Relaxed structures from a DFT study of amorphous Ru30Al45O25; melt-quenched

They can include metastable forms, forms that only their symmetry keeps from distorting, and reference structures, such as a clean host or a free molecule. Many lattices were held, and may come from another functional. Learned potentials proposed many of the starting structures, and made any amorphous part.

A cell of the glass (63 Al, 35 O and 42 Ru atoms), relaxed in PBEsol with its volume free:
140
Lattice="12.2923 0 0 0 12.2923 0 0 0 12.2923" pbc="T T T"
Ru 10.229 1.004 0.107
O 7.54 2.99 0.112
Ru 2.921 6.818 0.059
O 2.99 12.046 0.113
Al 10.074 5.97 0.446
Al 4.757 12.028 0.412
O 11.954 8.424 0.554
Al 6.411 9.408 0.621
Al 11.433 10.122 0.65
O 4.785 4.176 0.822
Ru 0.127 5.077 0.761
O 7.497 10.87 0.774
Al 2.851 4.387 1.028
O 4.923 10.336 1.093
Al 4.804 2.283 1.339
Al 8.946 2.714 1.256
O 0.11 11.421 1.383
Al 1.874 11.574 1.377
Al 3.781 8.947 1.476
Al 8.935 11.683 1.533
O 3.049 2.676 1.634
Ru 11.62 2.868 1.623
Ru 5.652 7.296 1.729
O 10.079 10.194 1.843
Al 0.233 7.352 1.938
O 5.074 0.552 1.998
O 2.398 10.015 2.016
O 9.648 6.17 2.185
Al 11.472 0.414 2.447
Al 1.519 2.242 2.406
Al 5.603 4.79 2.368
Ru 2.55 6.604 2.46
Al 7.917 6.52 2.553
O 5.763 2.93 2.696
O 7.382 4.8 2.699
O 1.918 0.465 2.757
Al 10.508 4.765 3.039
O 12.28 8.786 3.062
O 7.988 11.907 3.098
Ru 0.848 4.864 3.289
Al 1.807 9.023 3.427
Al 5.588 11.951 3.375
Ru 9.848 2.188 3.504
Al 10.862 9.86 3.498
O 6.222 10.36 3.82
Al 7.976 3.577 3.854
O 4.76 5.003 4.004
Ru 4.052 7.633 4.03
Ru 6.804 7.932 4.091
Al 8.001 10.35 4.064
O 4.052 11.409 4.147
Al 5.404 2.472 4.336
Al 2.385 11.891 4.253
Al 3.083 4.417 4.435
Al 8.231 0.721 4.602
O 3.706 2.616 4.607
Al 11.928 3.001 4.603
O 1.506 10.39 4.571
O 6.139 0.862 4.69
Al 4.813 9.895 4.861
O 6.559 3.587 5.09
Al 6.132 5.664 5.103
Ru 10.692 12.02 5.054
Al 1.467 6.679 5.172
Ru 11.481 5.621 5.28
Al 8.834 6.934 5.353
O 2.084 0.59 5.621
Ru 9.59 4.348 5.579
Ru 9.631 9.41 5.557
Al 0.212 10.328 5.861
Al 2.62 2.228 5.992
Ru 0.101 1.114 6.097
Ru 1.268 4.236 6.139
Al 3.109 8.443 6.202
Ru 5.389 7.705 6.335
Ru 11.237 7.775 6.284
Ru 9.686 2.016 6.379
Al 7.317 9.187 6.383
Al 6.234 0.194 6.594
Al 7.407 3.41 6.746
Ru 8.597 11.58 6.658
Ru 7.468 5.853 7.243
O 6.539 1.888 7.333
O 3.65 1.844 7.408
Al 11.386 3.471 7.435
Ru 5.17 10.347 7.441
Ru 1.074 8.391 7.493
Al 2.619 5.853 7.608
Ru 0.167 5.884 7.724
Al 10.727 0.23 7.777
Ru 9.927 5.927 7.787
Ru 10.912 10.001 7.807
Al 3.564 0.129 7.999
Al 5.168 5.743 7.966
Ru 8.878 8.173 8.124
Al 2.76 10.093 8.155
Ru 0.815 11.51 8.158
Al 8.108 1.367 8.333
Al 0.752 1.62 8.586
Al 3.38 3.19 8.609
Ru 3.8 7.944 8.648
Al 6.326 8.018 8.627
Al 7.479 10.612 8.595
Ru 8.836 4.064 8.995
Ru 11.283 7.722 8.978
Ru 1.176 3.956 9.145
Al 6.356 3.547 9.399
Ru 10.532 2.11 9.555
O 4.764 2.805 9.627
Ru 9.246 11.923 9.75
O 3.663 0.435 9.819
Al 11.288 5.038 9.827
Ru 1.527 7.068 9.785
Al 0.546 9.636 9.838
Ru 3.625 5.571 9.919
O 6.915 1.759 9.96
Ru 6.724 5.867 10.01
Al 5.295 10.13 9.993
Al 10.026 9.515 10.195
Al 5.187 1.213 10.413
Ru 7.652 8.938 10.431
Al 11.683 12.148 10.351
Ru 9.4 6.62 10.484
Al 2.255 12.012 10.692
Al 2.889 8.805 10.925
O 1.859 10.256 11.036
Al 8.396 1.824 11.074
Ru 5.165 7.899 11.071
O 5.704 11.694 11.081
O 11.488 10.376 11.154
O 0.818 0.652 11.267
Ru 1.479 4.923 11.261
Al 7.57 11.285 11.319
Al 0.294 2.411 11.428
Al 12.005 7.26 11.445
Al 8.065 4.494 11.465
Ru 10.433 3.732 11.707
Al 5.162 5.599 12.006
O 4.978 1.505 12.1
Al 7.41 7.087 12.125

A cell of the glass (63 Al, 35 O and 42 Ru atoms), relaxed in PBEsol with its volume free:
140
Lattice="12.2736 0 0 0 12.2736 0 0 0 12.2736" pbc="T T T"
Al 0.343 0.755 0.018
Al 3.343 2.258 0.103
Al 3.357 6.389 0.101
O 5.364 2.58 0.457
Al 0.537 5.677 0.485
O 7.086 10.449 0.535
Al 5.651 4.428 0.716
Ru 1.501 7.983 0.668
Ru 1.11 3.197 0.834
Al 10.769 3.79 0.847
Al 7.311 7.007 0.847
Al 8.761 9.823 0.795
Ru 1.519 10.945 0.782
Ru 11.167 9.38 0.935
O 10.949 5.573 1.082
O 4.071 5.139 1.232
O 8.809 3.577 1.29
Al 5.772 0.956 1.37
Al 9.117 1.618 1.424
O 4.457 9.709 1.45
O 3.769 1.031 1.522
Al 3.713 11.433 1.89
O 7.512 1.016 2.048
O 8.57 6.362 2.042
Al 10.299 7.058 1.989
O 6.441 8.03 2.033
Ru 11.51 1.771 2.147
Al 6.275 9.91 2.055
Al 1.929 1.129 2.243
Al 11.862 11.601 2.201
Al 2.772 4.359 2.251
O 6.404 4.397 2.399
O 5.508 11.733 2.414
Al 8.137 4.713 2.482
Al 3.164 8.792 2.5
O 8.254 10.361 2.613
Al 0.578 9.14 2.681
Al 9.991 9.908 3.147
Al 0.874 6.48 3.273
O 3.845 3.372 3.413
O 2.506 5.708 3.432
Al 8.134 12.101 3.403
Ru 0.448 3.573 3.486
Ru 1.973 10.986 3.554
Al 5.833 7.92 3.706
Al 5.418 4.032 3.823
O 4.057 7.772 3.752
O 5.887 9.696 3.818
Al 10.288 2.957 3.949
O 8.798 4.038 3.958
Ru 10.409 0.305 4.161
Ru 11.192 7.94 4.18
Al 5.335 11.413 4.259
Ru 0.798 1.034 4.459
O 5.181 5.602 4.609
O 4.672 0.791 4.749
Al 2.648 2.933 4.749
O 6.42 2.864 4.7
Ru 11.948 10.727 4.662
O 7.078 7.263 4.797
O 7.035 11.831 4.756
Ru 11.476 5.285 4.921
Al 3.437 6.376 4.852
Al 8.781 7.882 5.042
Al 3.032 0.265 5.141
Al 2.063 9.044 5.087
Al 8.028 3.362 5.48
O 8.43 9.645 5.471
Al 5.418 1.93 5.934
Al 11.984 2.933 5.934
Al 9.797 10.715 5.925
Al 6.386 5.967 5.99
Ru 0.79 6.954 5.979
Al 6.91 10.417 6.037
O 5.161 10.78 5.957
Ru 9.804 1.526 6.064
Ru 1.57 4.613 6.179
Ru 10.616 7.153 6.545
Ru 1.642 11.169 6.517
Al 12.126 9.238 6.569
Al 11.817 0.169 6.748
Ru 1.695 1.672 6.914
Al 3.872 10.198 6.972
Ru 8.809 5.574 7.086
O 6.601 8.975 7.185
Ru 3.694 3.214 7.259
Ru 3.991 5.534 7.315
Ru 2.715 8.126 7.342
Al 7.724 1.148 7.472
Ru 6.649 3.85 7.53
O 7.486 11.441 7.538
Ru 11.509 4.814 7.565
Al 5.111 7.973 7.669
O 9.9 10.439 7.697
Ru 9.369 3.227 7.783
Al 7.893 7.816 7.796
Al 3.31 0.206 8.225
Ru 11.661 2.167 8.256
Al 1.655 6.085 8.315
Ru 5.488 1.807 8.478
O 4.438 11.008 8.506
Ru 1.488 3.639 8.557
Ru 6.271 6.109 8.596
Ru 0.025 7.967 8.614
Al 1.7 9.973 8.706
Al 6.017 11.786 8.67
Al 8.465 10.504 8.908
Ru 0.792 0.117 9.018
Al 10.398 6.546 9.027
Al 11.288 10.396 8.982
O 8.445 8.743 9.267
Al 8.312 4.981 9.449
Al 9.866 0.887 9.479
Ru 7.893 2.495 9.696
Al 4.982 4.065 9.663
Ru 3.218 2.108 9.84
Ru 3.794 6.275 9.787
O 6.971 10.906 9.908
O 9.76 11.284 9.942
Ru 10.553 3.696 10.047
Ru 0.207 5.401 10.277
Al 1.862 7.778 10.371
Ru 0.584 2.577 10.617
Al 8.265 7.55 10.62
Al 5.402 7.778 10.649
Ru 2.49 4.318 10.831
Al 5.681 1.679 10.933
Ru 0.662 10.001 10.899
Al 2.363 12.132 10.935
Ru 6.621 5.661 11.158
Al 11.568 7.865 11.174
O 4.956 9.471 11.175
Ru 9.917 5.867 11.27
Al 6.133 10.82 11.428
Ru 10.485 1.792 11.635
Al 10.675 11.356 11.628
Al 8.313 3.777 11.758
O 5.684 0.182 11.975
Al 3.371 9.469 12.132
O 8.197 8.325 12.226

A cell of the glass (63 Al, 35 O and 42 Ru atoms), relaxed in PBEsol with its volume free:
140
Lattice="12.3457 0 0 0 12.3457 0 0 0 12.3457" pbc="T T T"
O 6.035 3.992 0.111
Al 9.526 8.722 0.139
Al 8.186 0.765 0.244
O 3.929 1.871 0.322
Al 2.287 8.183 0.3
Ru 10.134 3.703 0.421
O 5.905 10.655 0.4
O 3.142 11.477 0.478
Ru 10.125 11.383 0.6
Ru 0.006 0.397 0.799
Al 0.331 2.97 0.849
Al 12.3 10.172 0.778
Al 7.626 3.976 1.015
Al 11.957 7.576 1.033
Al 4.304 10.166 0.963
Al 5.223 5.392 1.057
Al 9.373 5.936 1.382
Ru 1.643 6.007 1.367
Al 7.137 10.232 1.632
Ru 10.223 1.59 1.803
Al 1.933 11.454 1.764
Ru 8.174 8.022 1.915
Al 3.413 2.294 2.102
Ru 11.659 5.154 2.244
Ru 7.691 1.972 2.549
Ru 1.274 8.843 2.54
Al 10.084 9.677 2.477
Ru 8.581 11.985 2.607
Ru 7.019 5.872 2.716
Al 3.359 7.353 2.746
Ru 5.637 8.305 2.816
Ru 1.078 1.366 2.92
Ru 3.698 4.867 2.877
Ru 1.454 3.865 3.011
Ru 11.278 11.983 3.006
Al 5.713 0.756 3.072
Al 5.926 3.658 3.246
Ru 9.154 3.837 3.156
Ru 3.534 9.839 3.313
Ru 3.445 0.077 3.52
Ru 11.285 7.534 3.532
Al 11.433 2.882 3.666
Ru 5.908 10.766 3.855
Ru 9.38 6.214 3.97
Ru 1.394 6.463 4.017
Ru 8.373 10.039 4.207
Al 1.377 11.284 4.291
Ru 9.629 1.275 4.411
Ru 11.701 9.854 4.358
Ru 7.297 7.664 4.493
Ru 4.972 6.099 4.626
Al 11.801 5.294 4.946
Al 7.668 2.603 5.112
Ru 7.38 5.019 5.062
Ru 4.743 8.626 5.154
Ru 12.234 0.568 5.349
Al 2.561 1.664 5.293
Al 2.493 4.428 5.325
Al 7.438 12.26 5.254
Al 9.669 8.373 5.407
Ru 2.067 9.167 5.39
Ru 9.832 4.052 5.641
Al 4.065 11.111 5.585
Al 10.098 11.346 5.566
O 3.713 3.044 5.71
Ru 0.384 3.042 5.779
O 6.521 1.404 5.886
Al 0.09 7.783 5.883
Al 5.185 4.053 6.002
Al 3.023 6.959 6.132
Al 6.77 9.69 6.248
Al 0.03 10.4 6.648
Al 10.461 1.869 6.688
Al 6.426 7.051 6.73
Ru 2.035 11.939 6.721
O 7.221 11.354 6.905
Ru 1.021 5.739 7.026
Al 9.347 6.011 7.129
O 9.745 7.821 7.146
O 10.553 10.679 7.374
Al 5.944 1.715 7.503
O 5.558 3.414 7.636
Ru 11.332 4.081 7.714
O 7.623 6.082 7.733
Al 2.835 9.734 7.694
O 6.685 8.565 7.781
Ru 0.166 1.498 8.035
Al 1.537 3.624 8.035
O 4.661 0.76 8.231
Ru 0.636 8.526 8.275
Al 10.448 9.031 8.341
Al 2.878 1.29 8.436
Al 7.702 12 8.446
O 7.393 1.406 8.474
Al 10.879 12.132 8.55
O 3.161 3.083 8.569
O 10.14 5.644 8.852
Al 1.141 11.588 8.882
Al 11.867 6.362 9.036
Al 2.227 6.793 9.038
O 4.147 9.894 8.971
Al 4.776 11.554 9.081
O 9.243 12 9.171
Al 4.689 3.715 9.256
O 8.897 9.425 9.313
O 5.679 5.241 9.431
Al 7.409 5.492 9.382
Al 7.407 8.495 9.406
O 6.514 11.275 9.49
O 8.236 3.975 9.725
O 3.918 7.296 9.662
Al 7.535 2.355 9.965
Al 10.045 4.15 10.093
O 5.739 2.617 10.228
O 2.613 1.14 10.279
O 7.696 6.94 10.372
Al 4.475 8.838 10.36
Al 1.233 9.566 10.424
Al 0.897 1.731 10.503
Al 9.501 10.773 10.494
Al 4.627 5.992 10.594
O 3.646 4.537 10.7
O 6.213 8.834 10.721
Ru 12.022 11.743 10.815
O 4.594 11.895 10.796
O 8.78 1.65 11.021
Ru 0.789 7.064 11.052
Ru 11.357 9.064 11.103
Al 6.337 11.583 11.299
Al 10.56 1.444 11.454
O 1.182 3.226 11.539
Al 2.033 4.834 11.466
O 8.161 11.368 11.588
Al 3.365 0.435 11.699
O 6.507 0.939 11.965
Al 5.478 2.385 11.996
Al 11.669 5.393 11.988
O 5.4 6.58 12.038
Al 6.928 7.584 12.034
O 3.736 9.044 11.957
